Relaxed structures from a DFT study of the 180° domain wall on (10-10) in wurtzite Al0.667Yb0.333N

They can include metastable forms and reference structures, such as a clean host or a free molecule. Learned potentials proposed many of the starting structures, and made any amorphous part.

The alloy with the wall at one place (Al72N108Yb36), relaxed in r2SCAN+rVV10:
216
Lattice="10.2021 0 0 0 9.9822 0 -0.121 1.5781 25.886" pbc="T T T"
N 7.975 8.918 0.812
N 7.953 2.633 0.921
N 2.747 2.736 0.869
N 2.511 8.806 0.906
Yb 10.179 8.925 0.935
Al 4.635 2.508 1.009
Al 9.868 2.525 0.986
N 8.062 5.566 0.956
Al 4.493 8.969 1.03
Al 9.948 5.647 1.096
Al 4.629 5.703 1.105
N 2.749 5.747 1.212
Yb 7.256 0.723 1.711
N 4.934 0.736 1.792
Yb 2.307 0.833 1.848
N 0.096 0.915 1.819
N 0.267 4.059 1.945
Al 7.33 4.119 1.871
Al 2.151 4.16 1.921
N 5.37 4.067 1.957
Yb 7.313 7.289 1.976
N 5.073 7.37 1.955
Al 2.184 7.255 2.099
N 0.272 7.107 2.179
N 2.815 4.257 3.657
N 7.933 4.296 3.683
Al 4.685 4.166 3.809
Al 9.835 4.151 3.799
Yb 9.883 0.634 3.922
Al 4.668 7.229 3.852
N 2.541 0.521 3.973
N 7.597 0.525 3.96
Yb 4.801 0.599 3.967
Al 9.877 7.202 3.993
N 2.756 7.327 3.951
N 8.008 7.275 4.053
N 0.11 2.586 4.733
Al 2.178 5.655 4.731
N 5.448 8.662 4.684
Yb 7.246 2.552 4.804
N 5.367 5.667 4.769
Al 7.291 5.72 4.798
Al 7.306 8.798 4.832
Yb 2.352 2.51 4.874
N 4.939 2.626 4.931
N 0.259 5.639 4.882
Al 2.109 8.903 4.855
N 0.233 8.72 4.986
N 2.909 5.344 6.466
N 2.73 9.074 6.615
Al 4.784 5.502 6.671
N 7.811 5.593 6.659
Al 9.72 5.692 6.695
N 7.774 8.69 6.683
Yb 4.89 8.859 6.729
Al 4.637 2.46 6.845
N 7.923 2.62 6.8
Al 9.733 8.76 6.761
Yb 10.035 2.436 6.884
N 2.63 2.309 7.095
N 5.335 0.861 7.454
Yb 2.16 7.185 7.523
Al 2.139 0.513 7.634
Yb 7.529 0.696 7.599
Al 2.162 4.089 7.621
Al 7.295 7.117 7.642
N 5.328 3.995 7.711
Al 7.265 4.077 7.665
N 0.264 4.35 7.685
N 10.148 7.236 7.733
N 0.115 10.327 7.707
N 5.292 6.989 7.767
N 2.17 4.231 9.442
Al 0.281 4.184 9.544
N 7.41 7.111 9.546
N 2.354 10.398 9.514
Yb 5.154 0.691 9.616
N 7.462 4.031 9.566
Al 5.521 4.055 9.648
N 2.102 7.477 9.615
Al 0.35 10.503 9.585
N 7.333 0.855 9.712
Al 5.5 7.146 9.655
Al 0.219 7.341 9.659
N 9.977 2.352 10.126
Yb 2.71 2.416 10.348
Al 8.014 2.425 10.383
Al 7.992 5.58 10.507
Al 2.82 8.876 10.539
N 4.909 2.582 10.621
N 5.031 5.61 10.566
N 9.93 5.693 10.631
Yb 2.864 5.794 10.619
N 4.813 8.7 10.623
Yb 7.853 8.991 10.599
N 10.025 9.005 10.636
N 2.092 2.343 12.349
N 7.379 5.45 12.303
N 2.262 8.822 12.349
Yb -0.026 2.322 12.389
Al 5.577 2.408 12.373
N 7.636 2.397 12.383
Al 5.493 5.568 12.386
Al 0.291 5.752 12.544
Al 0.339 8.915 12.505
Al 5.349 8.98 12.494
N 2.15 5.808 12.635
N 7.205 9.185 12.652
N 4.998 3.966 13.269
N 4.888 7.261 13.334
N 4.968 10.778 13.293
Al 8.026 4.056 13.392
Al 2.873 7.339 13.374
Yb 7.817 7.262 13.403
N 9.97 7.364 13.424
Yb 2.782 10.652 13.403
Al 7.88 10.736 13.439
Yb 2.765 3.98 13.505
N 9.94 4.204 13.522
N 9.839 10.429 13.569
N 2.161 7.439 15.086
N 7.257 1.054 15.207
Al 5.363 7.304 15.223
Al 5.39 10.728 15.213
N 7.679 4.079 15.277
Al 0.312 7.404 15.255
Yb 5.482 3.906 15.36
Al 0.175 3.987 15.394
Al 0.251 10.707 15.382
N 2.083 10.898 15.435
N 7.27 7.135 15.454
N 2.067 3.807 15.556
N 4.933 9.031 15.897
N 4.687 5.777 16.076
Al 7.966 2.462 16.249
Yb 7.888 9.097 16.167
N 9.841 2.302 16.323
Yb 2.542 5.714 16.35
Al 8.088 5.661 16.257
N 10.068 5.756 16.276
Yb 2.687 9.083 16.304
N 4.628 2.088 16.433
N -0.032 9.032 16.361
Al 2.738 2.32 16.453
N 7.153 2.6 17.993
N 7.469 5.589 18.014
Al 0.308 2.366 18.147
Yb 5.289 5.618 18.143
Yb 5.132 9.2 18.132
Al 5.256 2.368 18.242
Al 0.257 5.693 18.198
N 7.272 9.134 18.185
N 2.197 2.38 18.309
Al 0.397 9.068 18.279
N 2.337 9.067 18.529
N 2.189 5.671 18.56
N 9.802 4.002 18.864
Al 7.899 4.064 18.965
N 10.038 7.384 19.004
N 4.692 7.38 19.147
N 4.668 3.846 19.241
Yb 7.881 7.357 19.185
N 10.089 10.728 19.207
Yb 7.881 10.867 19.205
Al 2.801 3.958 19.275
Al 2.791 7.353 19.335
Al 2.761 10.811 19.344
N 4.702 10.943 19.384
N 7.303 4.205 20.823
Yb 0.178 3.969 21.009
Al 5.306 3.979 21.018
N 2.353 3.924 21.125
Al 0.311 10.759 21.148
Yb 0.245 7.381 21.169
N 2.47 7.366 21.239
Yb 5.224 7.412 21.194
N 7.155 10.572 21.22
N 2.221 10.806 21.171
Al 5.277 10.777 21.178
N 7.512 7.38 21.4
N 4.677 5.464 21.924
Al 2.828 5.553 22.005
Al 7.899 5.624 22.034
Al 2.777 9.179 22.035
N 4.604 9.295 22.041
N 9.842 2.245 22.136
Al 2.884 2.386 22.136
Al 7.944 9.122 22.108
N 9.853 9.241 22.066
N 4.903 2.412 22.206
Yb 7.64 2.444 22.23
N 9.782 5.626 22.253
N 7.371 5.309 23.801
N 2.217 5.442 23.808
Al 0.273 9.184 23.843
N 2.163 9.248 23.809
Al 0.273 2.367 23.933
N 7.457 9.203 23.905
N 2.181 2.376 23.978
Al 0.308 5.519 23.97
Yb 5.22 5.533 24.006
Yb 5.277 9.136 24.082
Al 5.289 2.336 24.221
N 7.185 2.327 24.401
Yb 7.99 7.247 24.719
N 9.901 10.732 24.677
Al 2.658 10.723 24.848
Al 2.73 3.972 24.876
Al 7.949 3.968 24.945
N 9.899 3.972 24.907
N 0.033 7.347 24.919
Yb 2.442 7.362 24.936
Al 8 10.688 24.867
N 4.617 3.818 25.055
N 4.765 7.325 25.135
N 4.526 10.846 25.082

The alloy with the wall at one place (Al72N108Yb36), relaxed in r2SCAN+rVV10:
216
Lattice="10.2021 0 0 0 9.9822 0 -0.121 1.5781 25.886" pbc="T T T"
N 7.979 8.904 0.812
N 7.959 2.63 0.922
N 2.754 2.728 0.876
N 2.516 8.794 0.906
Yb 10.182 8.91 0.937
Al 4.642 2.501 1.013
Al 9.874 2.519 0.987
N 8.068 5.562 0.966
Al 4.499 8.961 1.03
Al 9.953 5.639 1.104
Al 4.638 5.698 1.113
N 2.758 5.741 1.218
Yb 7.266 0.716 1.707
N 4.945 0.726 1.787
Yb 2.308 0.821 1.843
N 0.095 0.903 1.816
N 0.276 4.051 1.948
Al 7.338 4.113 1.878
Al 2.161 4.153 1.927
N 5.379 4.059 1.963
Yb 7.324 7.282 1.991
N 5.083 7.367 1.963
Al 2.19 7.247 2.105
N 0.277 7.095 2.195
N 2.828 4.251 3.662
N 7.948 4.288 3.688
Al 9.847 4.14 3.801
Al 4.696 4.155 3.812
Yb 9.877 0.621 3.921
Al 4.677 7.219 3.857
N 2.764 7.318 3.949
N 2.555 0.495 3.961
N 7.591 0.512 3.963
Yb 4.815 0.576 3.957
Al 9.884 7.188 4.013
N 8.018 7.266 4.069
N 0.123 2.573 4.722
Al 2.193 5.651 4.736
N 5.451 8.647 4.71
Yb 7.258 2.546 4.807
N 5.392 5.656 4.767
Al 7.323 5.707 4.82
Yb 2.363 2.483 4.854
N 4.941 2.599 4.927
N 0.274 5.616 4.909
Al 7.311 8.783 4.854
Al 2.106 8.887 4.856
N 0.228 8.716 4.988
N 2.928 5.368 6.457
Al 4.813 5.508 6.649
N 2.698 9.062 6.616
N 7.86 5.579 6.682
Al 9.777 5.669 6.738
N 7.781 8.682 6.705
Yb 4.869 8.848 6.741
Al 4.638 2.442 6.83
N 7.961 2.617 6.794
Al 9.732 8.765 6.764
Yb 10.087 2.464 6.873
N 2.568 2.285 7.069
N 5.322 0.851 7.49
Yb 7.488 0.705 7.593
Al 2.248 4.092 7.649
Yb 2.195 7.18 7.565
Al 2.056 0.482 7.664
N 5.377 3.99 7.652
Al 7.269 4.06 7.687
Al 7.293 7.1 7.682
N 0.018 7.245 7.732
N 0.054 10.359 7.718
N 5.349 6.981 7.793
N 0.364 4.359 7.85
N 3.017 4.166 9.303
N 2.592 10.359 9.449
N 7.813 4.023 9.523
Al 4.85 4.102 9.504
N 7.873 7.064 9.497
Yb 4.783 0.614 9.579
Al 9.804 0.633 9.576
Al 9.732 4.109 9.553
Al 4.785 7.218 9.622
Al 9.743 7.198 9.576
N 2.884 7.458 9.565
N 7.868 0.854 9.702
N 0.058 2.383 10.235
Yb 2.23 2.368 10.197
N 5.338 2.535 10.483
Al 7.253 2.458 10.494
Al 7.258 5.565 10.482
Al 2.093 8.893 10.476
N 0.061 5.638 10.585
N 5.316 5.645 10.565
Yb 2.258 5.696 10.552
N 5.333 8.752 10.604
N 0.047 8.934 10.571
Yb 7.49 8.934 10.61
N 2.884 2.392 12.223
Al 4.79 2.432 12.279
N 7.891 5.404 12.261
N 2.749 8.776 12.252
Yb 9.805 2.332 12.429
N 7.601 2.388 12.387
Al 9.775 5.592 12.426
Al 4.786 5.743 12.434
Al 4.686 8.813 12.376
Al 9.839 9.058 12.539
N 2.918 5.867 12.579
N 7.962 9.292 12.712
N 5.234 4.029 13.228
N 5.097 10.671 13.247
Al 7.087 0.838 13.322
Al 7.223 3.996 13.275
N -0.033 7.309 13.299
Al 2.069 7.347 13.253
N 5.333 7.327 13.333
Yb 7.554 7.262 13.373
Yb 2.529 10.62 13.388
Yb 2.421 4.033 13.505
N 0.197 4.159 13.499
N 0.273 10.53 13.491
N 2.05 7.42 15.072
N 7.14 1.099 15.187
N 7.546 4.101 15.205
Al 5.398 7.354 15.235
Al 0.212 7.381 15.274
Al 5.284 10.733 15.289
Yb 5.321 3.933 15.398
Al 0.234 3.989 15.411
Al 0.344 10.743 15.379
N 7.35 7.195 15.484
N 2.181 10.904 15.535
N 2.164 3.83 15.659
N 4.898 9.03 15.931
N 4.699 5.861 16.103
Yb 7.889 9.188 16.126
Al 7.913 2.499 16.185
Al 8.047 5.641 16.227
N 9.825 2.325 16.285
N 10.03 5.721 16.266
Yb 2.672 9.03 16.305
N -0.052 9.069 16.326
Yb 2.56 5.77 16.367
N 4.631 2.095 16.503
Al 2.769 2.324 16.543
N 7.167 2.607 17.986
N 7.461 5.587 18.004
Al 0.292 2.377 18.148
Yb 5.128 9.217 18.15
Yb 5.29 5.638 18.165
Al 0.244 5.691 18.191
N 7.27 9.164 18.16
Al 5.277 2.379 18.277
Al 0.384 9.085 18.266
N 2.177 2.39 18.359
N 2.328 9.073 18.53
N 2.18 5.686 18.571
N 9.798 4.009 18.867
Al 7.897 4.07 18.962
N 10.032 7.395 18.973
Yb 7.878 7.377 19.143
N 4.689 7.397 19.165
N 10.082 10.734 19.203
Yb 7.878 10.877 19.206
N 4.666 3.859 19.252
Al 2.797 3.971 19.29
Al 2.786 7.365 19.349
Al 2.756 10.817 19.359
N 4.699 10.956 19.407
N 7.302 4.205 20.824
Yb 0.182 3.97 21.011
Al 5.306 3.986 21.03
N 2.356 3.934 21.14
Yb 0.229 7.384 21.15
N 2.456 7.372 21.247
Yb 5.243 7.42 21.202
N 7.155 10.574 21.225
Al 0.311 10.762 21.15
N 2.219 10.806 21.183
Al 5.278 10.78 21.193
N 7.532 7.383 21.372
N 4.678 5.475 21.929
Al 2.827 5.564 22.014
Al 7.904 5.628 22.027
Al 2.774 9.177 22.043
N 9.843 2.247 22.139
Al 2.885 2.39 22.144
Al 7.949 9.122 22.103
N 9.858 9.241 22.065
N 4.603 9.295 22.05
N 4.904 2.418 22.217
Yb 7.642 2.446 22.233
N 9.789 5.63 22.253
N 7.376 5.313 23.799
N 2.222 5.445 23.818
Al 0.276 9.182 23.843
N 2.164 9.247 23.815
Al 0.276 2.366 23.937
N 7.463 9.197 23.902
N 2.183 2.376 23.986
Al 0.312 5.522 23.972
Yb 5.224 5.534 24.012
Yb 5.282 9.135 24.088
Al 5.293 2.336 24.227
N 7.19 2.326 24.406
Yb 7.994 7.246 24.73
N 9.905 10.73 24.678
Al 2.735 3.972 24.882
Al 7.954 3.97 24.945
N 9.903 3.973 24.907
N 0.037 7.347 24.926
Yb 2.446 7.364 24.944
Al 2.661 10.721 24.85
Al 8.004 10.683 24.867
N 4.622 3.818 25.06
N 4.772 7.324 25.142
N 4.529 10.844 25.084

The alloy with the wall at one place (Al72N108Yb36), relaxed in r2SCAN+rVV10:
216
Lattice="10.2021 0 0 0 9.9822 0 -0.121 1.5781 25.886" pbc="T T T"
N 7.972 8.913 0.821
N 7.952 2.637 0.928
N 2.748 2.735 0.872
N 2.508 8.8 0.905
Yb 10.174 8.917 0.943
Al 4.636 2.509 1.007
Al 9.866 2.525 0.99
N 8.063 5.57 0.982
Al 4.492 8.966 1.028
Al 9.949 5.647 1.111
Al 4.631 5.704 1.109
N 2.751 5.748 1.216
Yb 7.258 0.724 1.712
N 4.938 0.733 1.784
Yb 2.302 0.828 1.839
N 0.09 0.911 1.821
Al 7.33 4.119 1.884
Al 2.155 4.16 1.925
N 0.271 4.057 1.953
N 5.372 4.066 1.96
Yb 7.313 7.291 1.997
N 5.074 7.373 1.96
Al 2.186 7.255 2.103
N 0.275 7.102 2.199
N 2.823 4.261 3.66
N 7.942 4.293 3.694
Al 9.842 4.148 3.804
Al 4.691 4.165 3.807
Yb 9.873 0.632 3.924
Al 4.671 7.228 3.853
N 2.76 7.328 3.949
N 2.55 0.507 3.958
N 7.588 0.524 3.967
Yb 4.809 0.588 3.953
Al 9.881 7.197 4.015
N 8.015 7.275 4.072
N 0.118 2.583 4.728
Al 2.188 5.66 4.733
N 5.45 8.657 4.699
Yb 7.254 2.555 4.815
N 5.388 5.666 4.762
Al 7.32 5.716 4.821
Yb 2.357 2.494 4.851
N 4.936 2.611 4.922
N 0.27 5.625 4.912
Al 7.31 8.795 4.852
Al 2.103 8.899 4.852
N 0.226 8.726 4.989
N 2.923 5.379 6.453
Al 4.809 5.52 6.641
N 2.698 9.08 6.611
N 7.857 5.59 6.684
Al 9.773 5.681 6.741
N 7.78 8.695 6.702
Yb 4.87 8.862 6.729
Al 4.635 2.457 6.82
N 7.961 2.63 6.804
Al 9.73 8.776 6.764
Yb 10.085 2.479 6.879
N 2.565 2.3 7.066
N 5.328 0.867 7.471
Yb 7.493 0.715 7.598
N 5.374 4.002 7.644
Al 2.242 4.106 7.647
Yb 2.195 7.195 7.554
Al 2.052 0.498 7.658
Al 7.267 4.074 7.693
Al 7.288 7.113 7.676
N 0.018 7.257 7.734
N 0.052 10.37 7.72
N 5.346 6.995 7.777
N 0.358 4.375 7.862
N 3.009 4.186 9.298
N 2.582 10.378 9.444
Yb 4.776 0.627 9.55
N 7.806 4.037 9.539
Al 4.842 4.115 9.49
N 7.87 7.077 9.489
Al 9.815 0.645 9.579
Al 9.725 4.122 9.566
Al 4.784 7.235 9.601
Al 9.739 7.207 9.575
N 2.886 7.476 9.552
N 7.883 0.871 9.707
N 0.071 2.398 10.24
Yb 2.244 2.389 10.203
N 5.319 2.538 10.465
Al 7.233 2.464 10.492
Al 7.25 5.59 10.487
Yb 2.238 5.716 10.54
N 5.307 5.662 10.534
Al 2.087 8.905 10.46
N 0.043 5.654 10.608
N 5.35 8.776 10.57
N 0.05 8.932 10.586
Yb 7.512 8.946 10.613
N 2.888 2.436 12.24
N 2.757 8.798 12.221
Al 4.809 2.454 12.281
N 7.87 5.482 12.285
Al 4.678 8.858 12.317
Yb 9.762 2.301 12.41
N 7.592 2.382 12.381
Al 4.75 5.707 12.382
Al 9.752 5.652 12.457
N 2.878 5.804 12.576
Al 9.878 9.005 12.589
N 7.994 9.237 12.72
N 5.324 4.056 13.144
Al 7.242 4.006 13.28
N 5.23 7.338 13.258
Al 2.143 7.354 13.29
Yb 2.463 10.641 13.346
N 5.181 10.709 13.282
Al 7.172 0.819 13.387
N 0.143 7.303 13.405
Yb 7.38 7.275 13.41
Yb 2.208 4.027 13.506
N 0.006 4.144 13.532
N 0.294 10.523 13.531
Al 4.669 7.443 15.046
N 2.777 7.484 15.019
N 7.949 1.041 15.137
Yb 4.974 3.903 15.269
N 7.672 4.035 15.276
Al 4.76 10.708 15.258
Al 9.824 10.783 15.294
Al 9.71 4.068 15.383
N 8.026 7.108 15.435
Al 9.87 7.26 15.369
N 2.904 0.97 15.459
N 2.849 3.87 15.554
N 5.195 9.022 15.869
N 5.228 5.926 16.017
Yb 7.482 9.084 16.12
N 0.188 2.394 16.242
Al 7.208 5.672 16.203
Yb 2.222 9.127 16.248
Al 7.297 2.387 16.268
N 0.2 5.656 16.268
Yb 2.415 5.763 16.312
N -0.04 9.086 16.32
N 5.424 2.059 16.392
Al 2.168 2.397 16.385
N 7.276 5.521 18.047
Yb 4.985 9.175 18.092
Al 0.252 2.387 18.192
N 7.308 2.524 18.171
Yb 5.096 5.613 18.19
Al 0.3 5.661 18.182
N 7.161 9.058 18.21
Al 5.378 2.333 18.299
N 2.161 2.383 18.321
Al 0.314 9.066 18.297
N 2.281 5.655 18.542
N 2.302 9.066 18.485
N 9.798 4.044 18.89
Al 7.893 4.068 19.007
N 10.029 7.35 18.964
Yb 7.842 7.287 19.127
N 4.63 7.397 19.186
N 10.071 10.716 19.222
N 4.683 3.778 19.265
Al 2.812 3.914 19.282
Yb 7.867 10.738 19.258
Al 2.741 10.821 19.327
Al 2.749 7.361 19.352
N 4.681 10.921 19.375
N 7.306 4.215 20.866
Yb 0.169 3.978 21.034
Al 5.311 3.978 21.037
N 2.344 3.926 21.128
Yb 0.176 7.381 21.159
N 2.401 7.369 21.241
Yb 5.25 7.43 21.19
Al 0.307 10.762 21.165
N 2.211 10.804 21.163
Al 5.248 10.769 21.182
N 7.119 10.559 21.27
N 7.541 7.38 21.372
N 4.664 5.482 21.907
Al 2.812 5.567 21.998
Al 2.749 9.168 22.035
N 4.575 9.284 22.047
N 9.837 2.244 22.146
Al 2.875 2.387 22.139
Al 7.892 5.628 22.051
Al 7.935 9.113 22.125
N 9.842 9.246 22.076
N 4.888 2.411 22.215
Yb 7.633 2.436 22.237
N 9.775 5.631 22.277
N 7.353 5.321 23.817
N 2.218 5.446 23.812
N 2.15 9.249 23.813
Al 0.265 2.367 23.944
Al 0.263 9.181 23.854
N 7.453 9.189 23.923
N 2.172 2.376 23.983
Al 0.308 5.526 23.985
Yb 5.201 5.54 23.999
Yb 5.269 9.136 24.081
Al 5.283 2.336 24.223
N 7.18 2.328 24.41
Yb 7.981 7.243 24.748
N 9.893 10.731 24.686
Al 2.652 10.722 24.848
Al 2.728 3.973 24.878
N 9.893 3.975 24.914
N 0.029 7.348 24.937
Yb 2.438 7.367 24.942
Al 7.992 10.684 24.876
Al 7.94 3.973 24.95
N 4.614 3.821 25.054
N 4.763 7.328 25.14
N 4.52 10.845 25.081
